Relaxed surfaces of Ti8O15 (C2/m)

Miller indices refer to the conventional cell with roughly a = 10.1 Å, b = 3.8 Å, c = 27.4 Å, beta = 97.5°. A slab's termination, or an adsorbate's site, needn't be the most stable one. Unless it was free, the lattice is the bulk crystal's, which may come from another functional.

A (205) slab (90 O and 48 Ti atoms, net moment 5.7 μB), relaxed in r2SCAN with the first 52 atoms held:
138
Lattice="3.8027 0 0 1.9014 39.364 0 0 0 25.3253" pbc="T T F"
O 1.901 7.991 10.716
O 3.803 13.086 10.794
Ti 3.803 35.057 10.804
O 1.901 18.18 10.87
O 3.803 23.273 10.953
O 1.901 28.364 11.066
O 1.901 34.735 11.248
O 3.803 32.999 11.512
O 1.901 0.005 11.694
O 3.803 5.096 11.808
O 1.901 10.19 11.891
O 3.803 15.283 11.967
O 1.901 20.378 12.045
Ti 1.901 32.677 11.956
O 3.803 25.477 12.133
O 1.901 30.71 12.363
Ti 3.803 37.628 12.496
Ti 3.803 3.29 12.583
Ti 1.901 8.366 12.64
O 1.901 37.213 12.581
O 1.901 2.917 12.678
Ti 3.803 13.446 12.697
O 3.803 8.009 12.758
O 1.901 13.102 12.835
Ti 1.901 18.523 12.754
Ti 3.803 23.596 12.817
O 3.803 18.196 12.913
Ti 1.901 28.741 12.923
O 3.803 35.56 12.885
O 1.901 23.296 13.006
O 3.803 1.408 13.209
O 1.901 6.508 13.302
O 3.803 28.509 13.331
Ti 1.901 35.327 13.293
Ti 1.901 1.108 13.398
O 3.803 11.602 13.38
Ti 3.803 6.181 13.461
Ti 1.901 11.259 13.518
O 1.901 16.695 13.457
O 3.803 21.787 13.537
Ti 3.803 16.338 13.575
Ti 1.901 21.415 13.632
O 1.901 26.855 13.634
Ti 3.803 26.441 13.719
O 1.901 33.358 13.852
O 3.803 38.591 14.083
O 3.803 4.326 14.17
O 1.901 9.421 14.248
O 3.803 14.515 14.324
Ti 1.901 31.392 14.259
O 1.901 19.608 14.407
O 3.803 24.699 14.521
Ti 1.901 38.105 7.688
O 3.803 38.14 7.691
O 1.901 36.194 7.915
O 3.803 3.658 8.305
O 1.901 8.739 8.377
O 3.803 13.829 8.456
O 1.901 18.917 8.531
Ti 3.803 36.117 8.52
O 3.803 23.994 8.605
O 1.901 29.049 8.68
O 1.901 1.528 8.988
O 3.803 6.605 8.998
O 3.803 34.249 8.963
Ti 3.803 2.089 9.094
O 1.901 11.7 9.061
O 3.803 16.792 9.134
Ti 1.901 7.123 9.168
Ti 3.803 12.201 9.246
O 1.901 21.88 9.224
O 1.901 39.283 9.23
Ti 1.901 17.285 9.318
O 3.803 26.949 9.323
Ti 3.803 22.358 9.393
Ti 1.901 27.391 9.488
Ti 3.803 32.487 9.645
O 1.901 5.151 9.745
O 1.901 32.131 9.735
Ti 3.803 4.829 9.84
O 3.803 10.245 9.811
Ti 3.803 39.075 9.82
Ti 1.901 9.886 9.865
Ti 3.803 14.97 9.931
O 1.901 15.338 9.885
Ti 1.901 20.054 10.005
O 3.803 20.418 9.958
Ti 3.803 25.118 10.077
O 1.901 25.478 10.053
O 3.803 30.516 10.097
Ti 1.901 30.109 10.151
O 3.803 37 10.312
O 3.803 2.884 10.671
O 3.803 31.056 14.528
O 1.901 29.304 14.932
O 1.901 35.778 15.164
O 1.901 1.494 15.267
O 3.803 6.573 15.344
O 1.901 11.662 15.411
Ti 3.803 28.885 15.43
O 3.803 16.769 15.469
O 1.901 21.912 15.527
O 3.803 27.078 15.785
O 3.803 33.633 16.06
Ti 1.901 34.029 16.086
Ti 3.803 4.702 16.222
O 1.901 38.651 16.163
Ti 3.803 39.011 16.166
O 1.901 4.344 16.261
O 3.803 9.42 16.338
Ti 1.901 9.783 16.292
Ti 3.803 25.152 16.312
O 1.901 14.525 16.414
Ti 3.803 14.888 16.358
Ti 1.901 20.021 16.417
Ti 3.803 31.646 16.385
O 1.901 31.999 16.41
O 3.803 19.673 16.504
O 1.901 24.981 16.723
Ti 1.901 36.744 16.736
Ti 1.901 2.408 16.824
Ti 3.803 7.471 16.895
O 3.803 29.894 16.946
O 3.803 37.185 16.921
O 3.803 2.88 16.999
Ti 1.901 12.561 16.953
Ti 3.803 17.676 17.002
O 1.901 7.962 17.082
O 3.803 13.064 17.144
Ti 1.901 22.824 17.061
O 1.901 18.196 17.188
O 3.803 23.376 17.196
O 1.901 35.075 17.547
O 1.901 0.77 17.622
O 3.803 5.841 17.689
O 1.901 10.937 17.754
O 3.803 16.065 17.815
O 1.901 21.246 17.884
